Relaxed crystal structures

LiTl2VBr6 (C2/m), relaxed in r2SCAN+rVV10:
{"group": "C2/m", "cell": {"a": 12.317, "b": 7.228, "c": 6.397, "beta": 99.03}, "sites": [["Li", "2a", 0, 0, 0], ["Tl", "4i", 0.3306, 0, 0.272], ["V", "2c", 0, 0, 0.5], ["Br", "4i", 0.1666, 0, 0.7931], ["Br", "8j", 0.0866, 0.2459, 0.2963]]}

LiVO2 (R-3m), relaxed in r2SCAN+rVV10:
{"group": "R-3m", "cell": {"a": 2.88, "c": 14.51}, "sites": [["Li", "3b", 0, 0, 0.5], ["V", "3a", 0, 0, 0], ["O", "6c", 0, 0, 0.2551]]}

Li2VO2 (P-3m1), relaxed in r2SCAN+rVV10:
{"group": "P-3m1", "cell": {"a": 3.079, "c": 5.207}, "sites": [["V", "1a", 0, 0, 0], ["O", "2d", "1/3", "2/3", 0.2436], ["Li", "2d", "1/3", "2/3", 0.6333]]}

Li2VO2 (P-3m1), relaxed in HSE06:
{"group": "P-3m1", "cell": {"a": 3.099, "c": 5.204}, "sites": [["V", "1a", 0, 0, 0], ["O", "2d", "1/3", "2/3", 0.2425], ["Li", "2d", "1/3", "2/3", 0.634]]}

Li2VS2 (P-3m1), relaxed in r2SCAN+rVV10:
{"group": "P-3m1", "cell": {"a": 3.79, "c": 6.105}, "sites": [["V", "1a", 0, 0, 0], ["S", "2d", "1/3", "2/3", 0.2269], ["Li", "2d", "1/3", "2/3", 0.6356]]}

VO (Pmmn), relaxed in r2SCAN+rVV10:
{"group": "Pmmn", "origin": 2, "cell": {"a": 3.145, "b": 4.227, "c": 2.894}, "sites": [["V", "2a", 0.25, 0.25, 0.2032], ["O", "2b", 0.25, 0.75, 0.2922]]}

LiV2O2F (I4/mmm), relaxed in r2SCAN+rVV10:
{"group": "I4/mmm", "cell": {"a": 2.996, "c": 12.556}, "sites": [["Li", "2a", 0, 0, 0], ["F", "2b", 0, 0, 0.5], ["O", "4e", 0, 0, 0.159], ["V", "4e", 0, 0, 0.3287]]}

LiV2F6 (P42/mnm), relaxed in r2SCAN+rVV10:
{"group": "P4_2/mnm", "cell": {"a": 4.636, "c": 9.218}, "sites": [["Li", "2a", 0, 0, 0], ["V", "4e", 0, 0, 0.3326], ["F", "4f", 0.3037, 0.3037, 0], ["F", "8j", 0.3014, 0.3014, 0.3323]]}

LiV3O4 (I4/mmm), relaxed in r2SCAN+rVV10:
{"group": "I4/mmm", "cell": {"a": 4.18, "c": 8.268}, "sites": [["Li", "2a", 0, 0, 0], ["V", "2b", 0, 0, 0.5], ["V", "4d", 0, 0.5, 0.25], ["O", "4c", 0, 0.5, 0], ["O", "4e", 0, 0, 0.2493]]}

LiV4O4F (P21/m), relaxed in r2SCAN+rVV10:
{"group": "P2_1/m", "cell": {"a": 2.896, "b": 3.125, "c": 20.892, "beta": 92.49}, "sites": [["Li", "2e", 0.2307, 0.25, 0.4519], ["V", "2e", 0.0594, 0.25, 0.2553], ["V", "2e", 0.3008, 0.25, 0.647], ["V", "2e", 0.5559, 0.25, 0.848], ["V", "2e", 0.8112, 0.25, 0.0512], ["O", "2e", 0.1967, 0.25, 0.3575], ["O", "2e", 0.4389, 0.25, 0.7465], ["O", "2e", 0.6884, 0.25, 0.9495], ["O", "2e", 0.9436, 0.25, 0.1529], ["F", "2e", 0.2622, 0.25, 0.5443]]}

LiMn3VN4 (P-43m), relaxed in r2SCAN+rVV10:
{"group": "P-43m", "cell": {"a": 4.576}, "sites": [["V", "1a", 0, 0, 0], ["Li", "1b", 0.5, 0.5, 0.5], ["Mn", "3c", 0, 0.5, 0.5], ["N", "4e", 0.2369, 0.2369, 0.2369]]}

LiV4O4F (P21/m), relaxed in r2SCAN+U:
{"group": "P2_1/m", "cell": {"a": 2.955, "b": 3.133, "c": 21.183, "beta": 94}, "sites": [["Li", "2e", 0.2219, 0.25, 0.4521], ["V", "2e", 0.0494, 0.25, 0.2553], ["V", "2e", 0.3253, 0.25, 0.6451], ["V", "2e", 0.5682, 0.25, 0.8472], ["V", "2e", 0.8102, 0.25, 0.051], ["O", "2e", 0.174, 0.25, 0.3578], ["O", "2e", 0.4501, 0.25, 0.7455], ["O", "2e", 0.6898, 0.25, 0.9491], ["O", "2e", 0.9319, 0.25, 0.153], ["F", "2e", 0.2702, 0.25, 0.5436]]}
